Relaxed structures: F-43m TbNiSb(100) on Fm-3m NaCl(100)

4 cells of TbNiSb(100) on 5 of NaCl(100), with [01-1] along [01-3]; the film is strained by −1.7% and −1.7% in the plane and +1.0% along its normal. The learned potential PET-MAD placed the film on the substrate, for up to three pairs of terminations. DFT then relaxed up to 6 Å on each side of the interface, with the rest of the substrate held and the rest of the film rigid, and the same atoms of each slab alone.

The interface (35 Cl, 35 Na, 28 Ni, 28 Sb and 28 Tb atoms), relaxed in r2SCAN+rVV10:
154
Lattice="3.9255 7.8509 0 -7.8509 3.9255 0 0 0 53.76" pbc="T T F"
Cl -1.96 1.96 6.633
Cl -5.885 5.886 6.633
Cl -1.96 5.886 6.633
Cl 1.966 5.886 6.633
Cl -1.96 9.811 6.633
Na -7.848 3.925 6.739
Na -3.922 3.925 6.739
Na 0.003 3.924 6.739
Na -3.922 7.85 6.739
Na 0.003 7.85 6.739
Na -1.952 1.968 9.447
Na -5.877 5.893 9.447
Na -1.952 5.893 9.447
Na 1.974 5.893 9.447
Na -1.952 9.819 9.447
Cl -7.848 3.925 9.478
Cl -3.923 3.925 9.478
Cl 0.002 3.925 9.478
Cl -3.923 7.85 9.478
Cl 0.003 7.85 9.478
Na 0 0 12.245
Cl -1.963 1.963 12.245
Na -3.926 3.925 12.245
Na 0 3.925 12.245
Cl -5.888 5.888 12.245
Cl -1.963 5.888 12.245
Cl 1.963 5.888 12.245
Na -3.925 7.851 12.245
Na 0 7.851 12.245
Cl -1.963 9.814 12.245
Cl 0 0 15.021
Na -1.963 1.963 15.021
Cl -3.926 3.925 15.021
Cl 0 3.925 15.021
Na -5.888 5.888 15.021
Na -1.963 5.888 15.021
Na 1.963 5.888 15.021
Cl -3.925 7.851 15.021
Cl 0 7.851 15.021
Na -1.963 9.814 15.021
Na 0 0 17.797
Cl -1.963 1.963 17.797
Na -3.926 3.925 17.797
Na 0 3.925 17.797
Cl -5.888 5.888 17.797
Cl -1.963 5.888 17.797
Cl 1.963 5.888 17.797
Na -3.925 7.851 17.797
Na 0 7.851 17.797
Cl -1.963 9.814 17.797
Na -1.959 9.802 20.542
Na -1.921 1.962 20.591
Cl -3.864 3.925 20.596
Cl 0.002 3.916 20.64
Na -5.907 5.823 20.573
Na -1.941 5.934 20.575
Na 1.927 5.864 20.591
Cl -3.983 7.83 20.602
Cl 3.884 7.808 20.565
Cl 0.047 7.868 20.567
Cl -1.955 9.795 23.209
Na 0.078 8.074 23.327
Na -3.994 11.514 23.323
Na -3.802 3.871 23.359
Cl -5.93 5.646 23.365
Cl -1.919 6.092 23.372
Na -4.042 7.867 23.375
Cl -1.778 1.959 23.538
Na -0.003 3.908 23.456
Cl 1.787 5.848 23.556
Ni -6.675 4.94 25.473
Ni -1.114 6.75 25.474
Tb -1.036 1.937 26.704
Tb 1.104 5.823 26.702
Sb -0.012 8.735 26.76
Sb -3.845 10.801 26.758
Tb -4.819 3.85 26.914
Sb -1.93 4.839 26.889
Sb -5.849 6.845 26.891
Tb -2.963 7.834 26.914
Ni 0.035 3.879 28.419
Ni 1.998 7.804 28.356
Ni -3.891 5.841 28.509
Ni -1.928 9.768 28.457
Sb -0.954 1.919 29.956
Sb -4.864 3.872 30.034
Tb -1.914 4.861 30.03
Sb 1.024 5.838 29.955
Tb -5.866 6.822 30.031
Sb -2.917 7.811 30.034
Tb 0.042 8.769 29.99
Tb -3.898 10.764 29.99
Ni -2.909 2.897 31.589
Ni -6.834 4.86 31.589
Ni -0.946 6.823 31.589
Ni -4.871 8.786 31.589
Tb -0.946 1.916 33.184
Tb -4.871 3.879 33.184
Sb -1.927 4.86 33.184
Tb 1.017 5.841 33.184
Sb -5.853 6.823 33.184
Tb -2.909 7.804 33.184
Sb 0.035 8.786 33.184
Sb -3.89 10.748 33.184
Ni 0.035 3.879 34.778
Ni -3.89 5.841 34.778
Ni 1.998 7.804 34.778
Ni -1.927 9.767 34.778
Sb -0.946 1.916 36.373
Sb -4.871 3.879 36.373
Tb -1.927 4.86 36.373
Sb 1.017 5.841 36.373
Tb -5.853 6.823 36.373
Sb -2.909 7.804 36.373
Tb 0.035 8.786 36.373
Tb -3.89 10.748 36.373
Ni -2.909 2.897 37.968
Ni -6.834 4.86 37.968
Ni -0.946 6.823 37.968
Ni -4.871 8.786 37.968
Tb -0.946 1.916 39.563
Tb -4.871 3.879 39.563
Sb -1.927 4.86 39.563
Tb 1.017 5.841 39.563
Sb -5.853 6.823 39.563
Tb -2.909 7.804 39.563
Sb 0.035 8.786 39.563
Sb -3.89 10.748 39.563
Ni 0.035 3.879 41.157
Ni -3.89 5.841 41.157
Ni 1.998 7.804 41.157
Ni -1.927 9.767 41.157
Sb -0.94 1.924 42.733
Sb -4.871 3.873 42.734
Tb -1.929 4.865 42.731
Sb 1.017 5.836 42.734
Tb -5.846 6.822 42.731
Sb -2.903 7.812 42.733
Tb 0.043 8.785 42.731
Tb -3.892 10.753 42.731
Ni -2.905 2.9 44.305
Ni -6.831 4.862 44.307
Ni -0.943 6.825 44.307
Ni -4.868 8.789 44.305
Tb -0.904 1.993 45.899
Tb -4.901 3.811 45.902
Sb -1.933 4.87 45.926
Tb 0.987 5.773 45.902
Sb -5.837 6.823 45.925
Tb -2.866 7.882 45.899
Sb 0.051 8.785 45.925
Sb -3.896 10.759 45.926
Ni -3.889 5.843 47.136
Ni 2 7.806 47.136

The strained slab of F-43m TbNiSb(100) alone (28 Ni, 28 Sb and 28 Tb atoms), relaxed in r2SCAN+rVV10:
84
Lattice="3.9255 7.8509 0 -7.8509 3.9255 0 0 0 34.56" pbc="T T F"
Ni -6.834 4.854 6.555
Ni -0.946 6.816 6.555
Tb -1.024 1.949 7.743
Tb -4.796 3.835 7.743
Sb -1.926 4.859 7.718
Tb 1.093 5.797 7.743
Sb -5.856 6.812 7.718
Tb -2.986 7.837 7.743
Sb 0.032 8.775 7.718
Sb -3.888 10.747 7.719
Ni 0.035 3.872 9.351
Ni -3.89 5.836 9.351
Ni 1.999 7.798 9.351
Ni -1.927 9.761 9.351
Sb -0.955 1.915 10.906
Sb -4.862 3.868 10.907
Tb -1.922 4.864 10.913
Sb 1.027 5.831 10.907
Tb -5.857 6.807 10.913
Sb -2.917 7.803 10.906
Tb 0.031 8.77 10.913
Tb -3.885 10.752 10.913
Ni -2.907 2.891 12.496
Ni -6.832 4.854 12.496
Ni -0.944 6.817 12.496
Ni -4.87 8.779 12.496
Tb -0.944 1.91 14.09
Tb -4.87 3.873 14.09
Sb -1.926 4.854 14.09
Tb 1.018 5.835 14.09
Sb -5.851 6.817 14.09
Tb -2.907 7.798 14.09
Sb 0.037 8.779 14.09
Sb -3.888 10.742 14.09
Ni 0.037 3.872 15.685
Ni -3.888 5.835 15.685
Ni 2 7.798 15.685
Ni -1.926 9.761 15.685
Sb -0.944 1.91 17.28
Sb -4.87 3.873 17.28
Tb -1.926 4.854 17.28
Sb 1.018 5.835 17.28
Tb -5.851 6.817 17.28
Sb -2.907 7.798 17.28
Tb 0.037 8.779 17.28
Tb -3.888 10.742 17.28
Ni -2.907 2.891 18.875
Ni -6.832 4.854 18.875
Ni -0.944 6.817 18.875
Ni -4.87 8.779 18.875
Tb -0.944 1.91 20.469
Tb -4.87 3.873 20.469
Sb -1.926 4.854 20.469
Tb 1.018 5.835 20.469
Sb -5.851 6.817 20.469
Tb -2.907 7.798 20.469
Sb 0.037 8.779 20.469
Sb -3.888 10.742 20.469
Ni 0.037 3.872 22.064
Ni -3.888 5.835 22.064
Ni 2 7.798 22.064
Ni -1.926 9.761 22.064
Sb -0.939 1.918 23.64
Sb -4.869 3.867 23.641
Tb -1.927 4.859 23.637
Sb 1.019 5.83 23.641
Tb -5.844 6.816 23.638
Sb -2.901 7.806 23.64
Tb 0.044 8.779 23.638
Tb -3.89 10.747 23.637
Ni -2.903 2.894 25.212
Ni -6.829 4.856 25.213
Ni -0.941 6.819 25.213
Ni -4.866 8.782 25.212
Tb -0.902 1.987 26.805
Tb -4.9 3.805 26.809
Sb -1.932 4.864 26.833
Tb 0.989 5.767 26.809
Sb -5.835 6.816 26.831
Tb -2.865 7.876 26.805
Sb 0.053 8.779 26.831
Sb -3.895 10.752 26.833
Ni -3.887 5.837 28.042
Ni 2.001 7.8 28.042
